Relaxed crystal structures

Bi14Mo5O36 (C2), relaxed in r2SCAN+rVV10:
{"group": "C2", "cell": {"a": 34.279, "b": 5.621, "c": 8.609, "beta": 99.38}, "sites": [["Bi", "4c", 0.0263, 0.0008, 0.3269], ["Bi", "4c", 0.052, 0.5, 0.6082], ["Bi", "4c", 0.1054, 0.4808, 0.2686], ["Bi", "4c", 0.1303, 0.9762, 0.5606], ["Bi", "4c", 0.1806, 0.0049, 0.2261], ["Bi", "4c", 0.2102, 0.556, 0.5332], ["Bi", "4c", 0.2416, 0.0011, 0.8137], ["Mo", "2a", 0, 0.4995, 0], ["Mo", "4c", 0.0819, 0.9897, 0.9399], ["Mo", "4c", 0.1609, 0.5147, 0.9014], ["O", "2b", 0, 0.2151, 0.5], ["O", "2b", 0, 0.7112, 0.5], ["O", "4c", 0.0117, 0.3317, 0.8385], ["O", "4c", 0.0402, 0.6838, 0.0786], ["O", "4c", 0.0467, 0.8724, 0.7834], ["O", "4c", 0.0672, 0.1459, 0.1012], ["O", "4c", 0.0735, 0.2638, 0.43], ["O", "4c", 0.0766, 0.7537, 0.4453], ["O", "4c", 0.1081, 0.1986, 0.8444], ["O", "4c", 0.1181, 0.7736, 0.0172], ["O", "4c", 0.1281, 0.6133, 0.7268], ["O", "4c", 0.1502, 0.2157, 0.3807], ["O", "4c", 0.1525, 0.7294, 0.3926], ["O", "4c", 0.1576, 0.3778, 0.0908], ["O", "4c", 0.1924, 0.3146, 0.8203], ["O", "4c", 0.1945, 0.7513, 0.9551], ["O", "4c", 0.198, 0.91, 0.6257], ["O", "4c", 0.2317, 0.7309, 0.3421], ["O", "4c", 0.2331, 0.2125, 0.3088]]}

MoSiO5 (P4/n), relaxed in r2SCAN+rVV10:
{"group": "P4/n", "origin": 2, "cell": {"a": 6.254, "c": 4.216}, "sites": [["Mo", "2c", 0.25, 0.25, 0.1926], ["Si", "2b", 0.25, 0.75, 0.5], ["O", "2c", 0.25, 0.25, 0.7898], ["O", "8g", 0.292, 0.5428, 0.2786]]}

V2MoO8 (Pmn21), no spin, relaxed in r2SCAN+rVV10:
{"group": "Pmn2_1", "cell": {"a": 18.821, "b": 4.121, "c": 3.662}, "sites": [["Mo", "2a", 0, 0.9126, 0.28], ["V", "4b", 0.1896, 0.894, 0.2101], ["O", "2a", 0, 0.5011, 0.2696], ["O", "2a", 0, 0.0126, 0.7494], ["O", "4b", 0.1884, 0.5109, 0.2101], ["O", "4b", 0.2916, 0.0093, 0.2112], ["O", "4b", 0.0983, 0.9945, 0.2165]]}

MoSi2O6 (C2/m), relaxed in r2SCAN+rVV10:
{"group": "C2/m", "cell": {"a": 5.285, "b": 8.937, "c": 9.343, "beta": 92.85}, "sites": [["Mo", "4g", 0, 0.366, 0], ["Si", "8j", 0.1587, 0.1702, 0.7039], ["O", "8j", 0.3927, 0.2625, 0.6443], ["O", "4i", 0.1799, 0, 0.6533], ["O", "8j", 0.178, 0.1822, 0.8808], ["O", "4i", 0.1386, 0.5, 0.8625]]}

MoSi2O6 (C2/m), no spin, relaxed in r2SCAN+rVV10:
{"group": "C2/m", "cell": {"a": 5.3, "b": 8.889, "c": 9.31, "beta": 92.78}, "sites": [["Mo", "4g", 0, 0.3681, 0], ["Si", "8j", 0.1582, 0.1706, 0.7042], ["O", "8j", 0.3923, 0.2627, 0.6446], ["O", "4i", 0.1784, 0, 0.6527], ["O", "8j", 0.1787, 0.1829, 0.882], ["O", "4i", 0.1297, 0.5, 0.8557]]}

SiO2 (R-3m), no spin, relaxed in r2SCAN+rVV10:
{"group": "R-3m", "cell": {"a": 5.261, "c": 21.691}, "sites": [["Si", "6c", 0, 0, 0.4075], ["Si", "6c", 0, 0, 0.2589], ["O", "6c", 0, 0, 0.3332], ["O", "18h", 0.4999, 0.5001, 0.099]]}

BeMoO4 (P-1), relaxed in r2SCAN+rVV10:
{"group": "P-1", "cell": {"a": 5.342, "b": 5.203, "c": 6.49, "alpha": 94.37, "beta": 72.26, "gamma": 114.84}, "sites": [["Mo", "2i", 0.2394, 0.6937, 0.2713], ["Be", "2i", 0.6165, 0.3306, 0.2464], ["O", "2i", 0.2501, 0.7369, 1.0027], ["O", "2i", 0.5159, 0.5808, 0.2351], ["O", "2i", 0.336, 1.0427, 0.3593], ["O", "2i", 0.8572, 0.4319, 0.3722]]}

BeMoO4 (P-3), no spin, relaxed in r2SCAN+rVV10:
{"group": "P-3", "cell": {"a": 5.482, "c": 7.545}, "sites": [["Mo", "2d", "1/3", "2/3", 0.2211], ["Be", "2d", "2/3", "1/3", 0.2295], ["O", "2d", "1/3", "2/3", 0.9889], ["O", "6g", 0.5537, 0.5388, 0.295]]}

Mo5Si6O27 (P-1), relaxed in r2SCAN+rVV10:
{"group": "P-1", "cell": {"a": 5.281, "b": 13.608, "c": 15.867, "alpha": 92.18, "beta": 85.93, "gamma": 80.72}, "sites": [["Mo", "2i", 0.1167, 0.0419, 0.0939], ["Mo", "2i", 0.5161, 0.243, 0.0953], ["Mo", "2i", 0.9171, 0.4434, 0.0928], ["Mo", "2i", 0.3191, 0.6435, 0.0901], ["Mo", "2i", 0.7168, 0.8427, 0.0908], ["Si", "2i", 0.4557, 0.1049, 0.397], ["Si", "2i", 0.7973, 0.4395, 0.3966], ["Si", "2i", 0.1377, 0.7728, 0.4006], ["Si", "2i", 0.9082, 0.2144, 0.3957], ["Si", "2i", 0.2507, 0.5484, 0.3997], ["Si", "2i", 0.5911, 0.8811, 0.3989], ["O", "2i", 0.2829, 0.1539, 0.0627], ["O", "2i", 0.6854, 0.3535, 0.061], ["O", "2i", 0.0846, 0.5544, 0.059], ["O", "2i", 0.485, 0.7544, 0.0559], ["O", "2i", 0.8846, 0.9535, 0.0589], ["O", "2i", 0.7921, 0.1504, 0.0801], ["O", "2i", 0.1938, 0.3514, 0.0781], ["O", "2i", 0.5943, 0.5509, 0.0744], ["O", "2i", 0.9933, 0.7509, 0.0743], ["O", "2i", 0.3936, 0.9505, 0.0746], ["O", "2i", 0.0754, 0.0501, 0.199], ["O", "2i", 0.4704, 0.2578, 0.2002], ["O", "2i", 0.8681, 0.4574, 0.1977], ["O", "2i", 0.2792, 0.6589, 0.195], ["O", "2i", 0.6692, 0.8541, 0.1958], ["O", "2i", 0.4963, -0.0105, 0.3644], ["O", "2i", 0.8298, 0.3247, 0.3624], ["O", "2i", 0.1565, 0.6584, 0.3687], ["O", "2i", 0.1992, 0.1659, 0.3619], ["O", "2i", 0.5428, 0.5044, 0.3633], ["O", "2i", 0.8872, 0.8389, 0.3661], ["O", "2i", 0.7066, 0.1483, 0.3617], ["O", "2i", 0.0574, 0.4791, 0.3651], ["O", "2i", 0.4001, 0.8091, 0.3662], ["O", "2i", 0.4295, 0.1127, 0.4989], ["O", "2i", 0.7659, 0.4471, 0.4985], ["O", "2i", 0.1118, 0.7813, 0.5025]]}

V2MoO8 (P21/m), relaxed in r2SCAN+rVV10:
{"group": "P2_1/m", "cell": {"a": 11.546, "b": 3.592, "c": 19.889, "beta": 96.38}, "sites": [["Mo", "2e", 0.1759, 0.25, 0.4214], ["Mo", "2e", 0.5076, 0.25, 0.4235], ["Mo", "2e", 0.8436, 0.25, 0.4255], ["V", "2e", 0.0961, 0.25, 0.9761], ["V", "2e", 0.3946, 0.25, 0.9761], ["V", "2e", 0.1389, 0.25, 0.1874], ["V", "2e", 0.4329, 0.25, 0.1871], ["V", "2e", 0.0536, 0.25, 0.7658], ["V", "2e", 0.3569, 0.25, 0.7659], ["O", "2e", 0.0811, 0.25, 0.8962], ["O", "2e", 0.3791, 0.25, 0.8963], ["O", "2e", 0.9321, 0.25, 0.0022], ["O", "2e", 0.5688, 0.25, 0.0022], ["O", "2e", 0.2494, 0.25, -0.0031], ["O", "2e", 0.1289, 0.25, 0.1077], ["O", "2e", 0.4122, 0.25, 0.1074], ["O", "2e", 0.9757, 0.25, 0.2117], ["O", "2e", 0.6053, 0.25, 0.2115], ["O", "2e", 0.2913, 0.25, 0.2145], ["O", "2e", 0.0288, 0.25, 0.6866], ["O", "2e", 0.3519, 0.25, 0.6868], ["O", "2e", 0.8871, 0.25, 0.7905], ["O", "2e", 0.5327, 0.25, 0.7906], ["O", "2e", 0.2084, 0.25, 0.7828], ["O", "2e", 0.1583, 0.25, 0.3366], ["O", "2e", 0.472, 0.25, 0.3395], ["O", "2e", 0.8141, 0.25, 0.3418], ["O", "2e", 0.3276, 0.25, 0.4391], ["O", "2e", 0.6595, 0.25, 0.4349], ["O", "2e", 0.9966, 0.25, 0.436], ["O", "2e", 0.1771, 0.25, 0.5449], ["O", "2e", 0.5124, 0.25, 0.5466], ["O", "2e", 0.845, 0.25, 0.5496]]}

V2MoO8 (P21/m), relaxed in r2SCAN+rVV10:
{"group": "P2_1/m", "cell": {"a": 11.439, "b": 3.58, "c": 21.922, "beta": 89.96}, "sites": [["Mo", "2e", 0.1889, 0.25, 0.4196], ["Mo", "2e", 0.5302, 0.25, 0.4303], ["Mo", "2e", 0.8517, 0.25, 0.4391], ["V", "2e", 0.1028, 0.25, 0.98], ["V", "2e", 0.4002, 0.25, 0.0228], ["V", "2e", 0.096, 0.25, 0.167], ["V", "2e", 0.3924, 0.25, 0.2136], ["V", "2e", 0.0995, 0.25, 0.7825], ["V", "2e", 0.3984, 0.25, 0.8237], ["O", "2e", 0.1095, 0.25, 0.9081], ["O", "2e", 0.4003, 0.25, 0.0948], ["O", "2e", 0.9311, 0.25, 0.0007], ["O", "2e", 0.5682, 0.25, 0.998], ["O", "2e", 0.2521, 0.25, 0.0019], ["O", "2e", 0.0986, 0.25, 0.095], ["O", "2e", 0.3805, 0.25, 0.2845], ["O", "2e", 0.9298, 0.25, 0.1944], ["O", "2e", 0.5669, 0.25, 0.1972], ["O", "2e", 0.2422, 0.25, 0.1906], ["O", "2e", 0.0815, 0.25, 0.712], ["O", "2e", 0.3866, 0.25, 0.8954], ["O", "2e", 0.9332, 0.25, 0.8115], ["O", "2e", 0.5702, 0.25, 0.8048], ["O", "2e", 0.2551, 0.25, 0.7936], ["O", "2e", 0.1639, 0.25, 0.3446], ["O", "2e", 0.558, 0.25, 0.3557], ["O", "2e", 0.8172, 0.25, 0.3653], ["O", "2e", 0.3427, 0.25, 0.4245], ["O", "2e", 0.6722, 0.25, 0.4602], ["O", "2e", 0.0051, 0.25, 0.4384], ["O", "2e", 0.1686, 0.25, 0.532], ["O", "2e", 0.5021, 0.25, 0.5457], ["O", "2e", 0.8356, 0.25, 0.553]]}

V2MoO8 (P-1), no spin, relaxed in r2SCAN+rVV10:
{"group": "P-1", "cell": {"a": 11.416, "b": 3.58, "c": 21.248, "alpha": 85.05, "beta": 91.48, "gamma": 90.06}, "sites": [["Mo", "2i", 0.1866, 0.3078, 0.4155], ["Mo", "2i", 0.528, 0.3087, 0.4281], ["Mo", "2i", 0.8483, 0.2466, 0.437], ["V", "2i", 0.1022, 0.2595, 0.979], ["V", "2i", 0.402, 0.235, 0.0241], ["V", "2i", 0.1055, 0.1766, 0.1715], ["V", "2i", 0.4013, 0.1013, 0.2246], ["V", "2i", 0.0866, 0.3386, 0.7759], ["V", "2i", 0.3898, 0.366, 0.813], ["O", "2i", 0.1045, 0.2944, 0.9045], ["O", "2i", 0.405, 0.1921, 0.0987], ["O", "2i", 0.9311, 0.2494, 0.0011], ["O", "2i", 0.568, 0.2519, 0.9977], ["O", "2i", 0.2533, 0.2493, 0.0008], ["O", "2i", 0.1061, 0.211, 0.0969], ["O", "2i", 0.3865, 0.0408, 0.2978], ["O", "2i", 0.9401, 0.1661, 0.1995], ["O", "2i", 0.5757, 0.122, 0.209], ["O", "2i", 0.2524, 0.1492, 0.1971], ["O", "2i", 0.0591, 0.3523, 0.7034], ["O", "2i", 0.3826, 0.3259, 0.8872], ["O", "2i", 0.9227, 0.3348, 0.807], ["O", "2i", 0.5617, 0.3806, 0.7943], ["O", "2i", 0.2434, 0.3655, 0.7833], ["O", "2i", 0.1664, 0.3468, 0.3371], ["O", "2i", 0.5542, 0.3788, 0.3511], ["O", "2i", 0.8023, 0.2455, 0.3619], ["O", "2i", 0.3405, 0.2989, 0.4244], ["O", "2i", 0.6709, 0.2683, 0.4603], ["O", "2i", 0.0012, 0.2827, 0.4313], ["O", "2i", 0.1662, 0.2568, 0.5314], ["O", "2i", 0.5029, 0.2144, 0.5471], ["O", "2i", 0.8389, 0.2076, 0.5566]]}

V2MoO8 (P-1), relaxed in r2SCAN+rVV10:
{"group": "P-1", "cell": {"a": 11.493, "b": 3.583, "c": 41.01, "alpha": 87.63, "beta": 88.73, "gamma": 90.02}, "sites": [["Mo", "2i", 0.1282, 0.3085, 0.3701], ["Mo", "2i", 0.4656, 0.3436, 0.3766], ["Mo", "2i", 0.7883, 0.2803, 0.3769], ["Mo", "2i", 0.0769, 0.7751, 0.4467], ["Mo", "2i", 0.4088, 0.7855, 0.4509], ["Mo", "2i", 0.7445, 0.7608, 0.4508], ["V", "2i", 0.097, 0.2317, 0.0404], ["V", "2i", 0.5972, 0.7305, 0.0402], ["V", "2i", 0.3928, 0.2192, 0.0623], ["V", "2i", 0.8927, 0.7216, 0.0624], ["V", "2i", 0.0873, 0.1863, 0.1436], ["V", "2i", 0.5866, 0.6787, 0.1424], ["V", "2i", 0.3838, 0.1655, 0.1654], ["V", "2i", 0.8809, 0.678, 0.1651], ["V", "2i", 0.075, 0.1519, 0.2421], ["V", "2i", 0.3659, 0.0902, 0.2684], ["V", "2i", 0.8778, 0.6506, 0.2689], ["V", "2i", 0.5789, 0.6124, 0.2498], ["O", "2i", 0.1025, 0.2497, 0.0018], ["O", "2i", 0.6027, 0.749, 0.0017], ["O", "2i", 0.3881, 0.2002, 0.1008], ["O", "2i", 0.8871, 0.7042, 0.1009], ["O", "2i", 0.9263, 0.2263, 0.0518], ["O", "2i", 0.5636, 0.2253, 0.0507], ["O", "2i", 0.2446, 0.2257, 0.0515], ["O", "2i", 0.0636, 0.7268, 0.051], ["O", "2i", 0.4262, 0.7247, 0.0516], ["O", "2i", 0.7449, 0.7258, 0.0512], ["O", "2i", 0.0923, 0.2043, 0.1051], ["O", "2i", 0.5914, 0.6975, 0.1039], ["O", "2i", 0.3804, 0.1432, 0.204], ["O", "2i", 0.8717, 0.6631, 0.2037], ["O", "2i", 0.9146, 0.1815, 0.1546], ["O", "2i", 0.5544, 0.1733, 0.1536], ["O", "2i", 0.2365, 0.1768, 0.1541], ["O", "2i", 0.052, 0.6818, 0.1537], ["O", "2i", 0.4177, 0.672, 0.1549], ["O", "2i", 0.7336, 0.6773, 0.1536], ["O", "2i", 0.0801, 0.1669, 0.2036], ["O", "2i", 0.3431, 0.0486, 0.3061], ["O", "2i", 0.9076, 0.149, 0.2565], ["O", "2i", 0.542, 0.1066, 0.2611], ["O", "2i", 0.2197, 0.1322, 0.2543], ["O", "2i", 0.8982, 0.6551, 0.3064], ["O", "2i", 0.5924, 0.632, 0.2114], ["O", "2i", 0.0449, 0.6462, 0.2534], ["O", "2i", 0.4055, 0.6032, 0.2589], ["O", "2i", 0.7222, 0.6223, 0.2649], ["O", "2i", 0.1184, 0.3243, 0.3295], ["O", "2i", 0.4903, 0.4053, 0.3365], ["O", "2i", 0.7491, 0.2674, 0.338], ["O", "2i", 0.2797, 0.3139, 0.3755], ["O", "2i", 0.6085, 0.2999, 0.39], ["O", "2i", 0.9412, 0.2995, 0.3755], ["O", "2i", 0.1019, 0.8024, 0.3849], ["O", "2i", 0.4322, 0.8232, 0.3905], ["O", "2i", 0.7677, 0.7811, 0.3921], ["O", "2i", 0.1031, 0.2817, 0.4315], ["O", "2i", 0.4342, 0.2907, 0.4369], ["O", "2i", 0.772, 0.2684, 0.4365], ["O", "2i", 0.2598, 0.7814, 0.4425], ["O", "2i", 0.593, 0.7737, 0.4464], ["O", "2i", 0.9266, 0.7726, 0.4406], ["O", "2i", 0.0818, 0.7583, 0.4873], ["O", "2i", 0.4115, 0.7644, 0.4916], ["O", "2i", 0.7608, 0.7431, 0.4911]]}

V2MoO8 (P21/m), relaxed in r2SCAN+rVV10:
{"group": "P2_1/m", "cell": {"a": 11.515, "b": 3.585, "c": 42.598, "beta": 91.04}, "sites": [["Mo", "2e", 0.2751, 0.25, 0.3796], ["Mo", "2e", 0.6118, 0.25, 0.379], ["Mo", "2e", 0.944, 0.25, 0.382], ["Mo", "2e", 0.2369, 0.75, 0.4516], ["Mo", "2e", 0.5692, 0.75, 0.4511], ["Mo", "2e", 0.9025, 0.75, 0.4529], ["V", "2e", 0.1029, 0.25, 0.0387], ["V", "2e", 0.6029, 0.75, 0.0386], ["V", "2e", 0.4016, 0.25, 0.0596], ["V", "2e", 0.9015, 0.75, 0.0597], ["V", "2e", 0.1072, 0.25, 0.1372], ["V", "2e", 0.6072, 0.75, 0.1374], ["V", "2e", 0.4054, 0.25, 0.1584], ["V", "2e", 0.9057, 0.75, 0.1584], ["V", "2e", 0.1121, 0.25, 0.2351], ["V", "2e", 0.6106, 0.75, 0.2347], ["V", "2e", 0.4104, 0.25, 0.2577], ["V", "2e", 0.9097, 0.75, 0.2567], ["O", "2e", 0.1031, 0.25, 0.0016], ["O", "2e", 0.6031, 0.75, 0.0016], ["O", "2e", 0.4027, 0.25, 0.0967], ["O", "2e", 0.9023, 0.75, 0.0967], ["O", "2e", 0.9336, 0.25, 0.0495], ["O", "2e", 0.5708, 0.25, 0.0487], ["O", "2e", 0.2519, 0.25, 0.0494], ["O", "2e", 0.0706, 0.75, 0.0488], ["O", "2e", 0.4337, 0.75, 0.0495], ["O", "2e", 0.7519, 0.75, 0.0494], ["O", "2e", 0.1054, 0.25, 0.1002], ["O", "2e", 0.6059, 0.75, 0.1004], ["O", "2e", 0.4026, 0.25, 0.1955], ["O", "2e", 0.9042, 0.75, 0.1955], ["O", "2e", 0.9384, 0.25, 0.1485], ["O", "2e", 0.5748, 0.25, 0.1475], ["O", "2e", 0.2572, 0.25, 0.147], ["O", "2e", 0.075, 0.75, 0.1475], ["O", "2e", 0.4381, 0.75, 0.1485], ["O", "2e", 0.7573, 0.75, 0.1473], ["O", "2e", 0.1182, 0.25, 0.1981], ["O", "2e", 0.6143, 0.75, 0.1977], ["O", "2e", 0.4181, 0.25, 0.2943], ["O", "2e", 0.9144, 0.75, 0.2932], ["O", "2e", 0.9439, 0.25, 0.2463], ["O", "2e", 0.5796, 0.25, 0.2457], ["O", "2e", 0.2564, 0.25, 0.2496], ["O", "2e", 0.0803, 0.75, 0.2458], ["O", "2e", 0.4434, 0.75, 0.247], ["O", "2e", 0.7558, 0.75, 0.2482], ["O", "2e", 0.2482, 0.25, 0.341], ["O", "2e", 0.6084, 0.25, 0.3399], ["O", "2e", 0.9324, 0.25, 0.343], ["O", "2e", 0.0948, 0.25, 0.3886], ["O", "2e", 0.4276, 0.25, 0.3824], ["O", "2e", 0.7615, 0.25, 0.3875], ["O", "2e", 0.2537, 0.75, 0.3939], ["O", "2e", 0.585, 0.75, 0.3927], ["O", "2e", 0.9188, 0.75, 0.3957], ["O", "2e", 0.2615, 0.25, 0.4376], ["O", "2e", 0.5933, 0.25, 0.4371], ["O", "2e", 0.9277, 0.25, 0.4394], ["O", "2e", 0.0854, 0.75, 0.4467], ["O", "2e", 0.4186, 0.75, 0.4446], ["O", "2e", 0.7519, 0.75, 0.4462], ["O", "2e", 0.2543, 0.75, 0.4906], ["O", "2e", 0.581, 0.75, 0.4901], ["O", "2e", 0.9148, 0.75, 0.492]]}

V4Mo3O19 (P21/m), no spin, relaxed in r2SCAN+rVV10:
{"group": "P2_1/m", "cell": {"a": 11.518, "b": 3.598, "c": 34.133, "beta": 91.29}, "sites": [["Mo", "2e", 0.2734, 0.25, 0.3504], ["Mo", "2e", 0.61, 0.25, 0.3499], ["Mo", "2e", 0.942, 0.25, 0.3533], ["Mo", "2e", 0.236, 0.75, 0.4397], ["Mo", "2e", 0.5684, 0.75, 0.4392], ["Mo", "2e", 0.9017, 0.75, 0.4414], ["V", "2e", 0.1034, 0.25, 0.0484], ["V", "2e", 0.6032, 0.75, 0.0487], ["V", "2e", 0.4022, 0.25, 0.0747], ["V", "2e", 0.9025, 0.75, 0.0746], ["V", "2e", 0.1099, 0.25, 0.17], ["V", "2e", 0.6086, 0.75, 0.1698], ["V", "2e", 0.4088, 0.25, 0.1982], ["V", "2e", 0.9084, 0.75, 0.1969], ["O", "2e", 0.1004, 0.25, 0.0022], ["O", "2e", 0.6005, 0.75, 0.0025], ["O", "2e", 0.3998, 0.25, 0.1209], ["O", "2e", 0.9012, 0.75, 0.1209], ["O", "2e", 0.9349, 0.25, 0.0625], ["O", "2e", 0.5713, 0.25, 0.0612], ["O", "2e", 0.254, 0.25, 0.0602], ["O", "2e", 0.0715, 0.75, 0.061], ["O", "2e", 0.4345, 0.75, 0.0625], ["O", "2e", 0.754, 0.75, 0.0606], ["O", "2e", 0.1154, 0.25, 0.1238], ["O", "2e", 0.6119, 0.75, 0.1235], ["O", "2e", 0.4167, 0.25, 0.2438], ["O", "2e", 0.9143, 0.75, 0.2425], ["O", "2e", 0.9422, 0.25, 0.1841], ["O", "2e", 0.5777, 0.25, 0.1832], ["O", "2e", 0.2545, 0.25, 0.188], ["O", "2e", 0.0785, 0.75, 0.1832], ["O", "2e", 0.4417, 0.75, 0.1851], ["O", "2e", 0.754, 0.75, 0.1866], ["O", "2e", 0.2467, 0.25, 0.3022], ["O", "2e", 0.6058, 0.25, 0.301], ["O", "2e", 0.9289, 0.25, 0.3046], ["O", "2e", 0.093, 0.25, 0.3612], ["O", "2e", 0.4259, 0.25, 0.3541], ["O", "2e", 0.7598, 0.25, 0.3604], ["O", "2e", 0.2521, 0.75, 0.3679], ["O", "2e", 0.5837, 0.75, 0.3667], ["O", "2e", 0.9175, 0.75, 0.3703], ["O", "2e", 0.2602, 0.25, 0.4225], ["O", "2e", 0.592, 0.25, 0.422], ["O", "2e", 0.9265, 0.25, 0.4248], ["O", "2e", 0.0846, 0.75, 0.4335], ["O", "2e", 0.4177, 0.75, 0.4311], ["O", "2e", 0.751, 0.75, 0.4331], ["O", "2e", 0.2538, 0.75, 0.4884], ["O", "2e", 0.581, 0.75, 0.488], ["O", "2e", 0.9148, 0.75, 0.4902]]}

MoSi2As4 (P63/mmc), relaxed in r2SCAN+rVV10:
{"group": "P6_3/mmc", "cell": {"a": 3.577, "c": 26.507}, "sites": [["Mo", "2c", "1/3", "2/3", 0.25], ["Si", "4f", "1/3", "2/3", 0.6054], ["As", "4f", "1/3", "2/3", 0.6938], ["As", "4f", "1/3", "2/3", 0.0638]]}
